Relaxed structures from a DFT study of the aqueous cleavage of the Si-N bond of Si(OH)3-NHSiF3 (a cluster model of silicon nitride) by acid hydrolysis with H3O⁺; 3 further explicit waters

They can include metastable forms and fragments. Learned potentials proposed many of the starting structures.

The reactants' complex (3 F, 13 H, 1 N, 7 O and 2 Si atoms, charge +1, singlet), relaxed in B3LYP-D4 in a continuum of water:
26
pbc="F F F"
O 1.097 -0.003 0.738
Si 0.715 0.712 -0.659
O 0.135 -0.292 -1.825
O -0.495 1.79 -0.401
N 2.189 1.46 -1.147
Si 3.684 1.388 -0.4
F 4.26 -0.088 -0.241
F 3.714 1.983 1.077
F 4.76 2.208 -1.235
O -0.245 -2.134 1.738
O -2.467 1.272 1.458
O -2.451 -1.258 -1.602
O -2.583 -1.219 0.942
H 0.613 -0.787 1.1
H 0.744 -0.904 -2.269
H -0.896 2.256 -1.151
H 2.151 2.033 -1.994
H 0.013 -2.987 1.35
H -0.151 -2.247 2.699
H -2.559 -0.216 1.196
H -2.161 1.467 2.358
H -1.739 1.563 0.86
H -1.531 -0.958 -1.793
H -2.521 -2.148 -1.984
H -2.555 -1.27 -0.091
H -1.722 -1.622 1.276

The products' complex (3 F, 13 H, 1 N, 7 O and 2 Si atoms, charge +1, singlet), relaxed in B3LYP-D4 in a continuum of water:
26
pbc="F F F"
O -0.717 -2.311 -0.694
Si 0.139 -1.2 -1.546
O 0.06 -1.655 -3.111
O 1.663 -1.196 -0.948
N 1.635 1.193 0.771
Si 1.357 2.469 -0.305
F -0.145 2.987 -0.344
F 1.813 2.211 -1.804
F 2.185 3.74 0.19
O -2.457 0.878 0.347
O -0.56 -2.147 2.057
O -0.585 0.382 2.121
O -0.369 0.324 -1.314
H -1.553 -2.659 -1.042
H 0.356 -1.043 -3.802
H 2.223 -1.982 -1.033
H 2.345 1.379 1.483
H 1.822 0.28 0.332
H -2.831 1.774 0.315
H -3.218 0.275 0.372
H -0.608 -2.34 1.092
H -0.536 -0.661 2.134
H -1.356 0.616 1.511
H 0.256 0.719 1.652
H -1.19 0.511 -0.799
H 0.271 -2.544 2.365

An intermediate (3 F, 13 H, 1 N, 7 O and 2 Si atoms, charge +1, singlet), relaxed in B3LYP-D4 in a continuum of water:
26
pbc="F F F"
O 1.933 0.48 -0.374
Si 0.432 -0.188 -0.595
O -0.377 0.067 -2.01
O -0.086 -1.351 0.433
N 1.467 -1.627 -1.574
Si 2.9 -1.027 -2.363
F 4.141 -0.95 -1.392
F 3.306 -2.061 -3.498
F 2.665 0.339 -3.117
O -1.857 -0.591 2.389
O -3.011 1.083 0.445
O 0.108 1.295 2.765
O -0.394 1.221 0.25
H 2.007 1.394 -0.063
H -0.949 0.845 -2.075
H -0.717 -1.111 1.155
H 1.712 -2.343 -0.876
H -2.495 -0.082 1.845
H -2.377 -1.242 2.885
H 0.838 -2.103 -2.236
H -3.47 1.913 0.655
H -3.492 0.705 -0.31
H -0.142 2.107 3.232
H -0.605 0.644 2.955
H -1.402 1.226 0.241
H -0.136 1.357 1.233
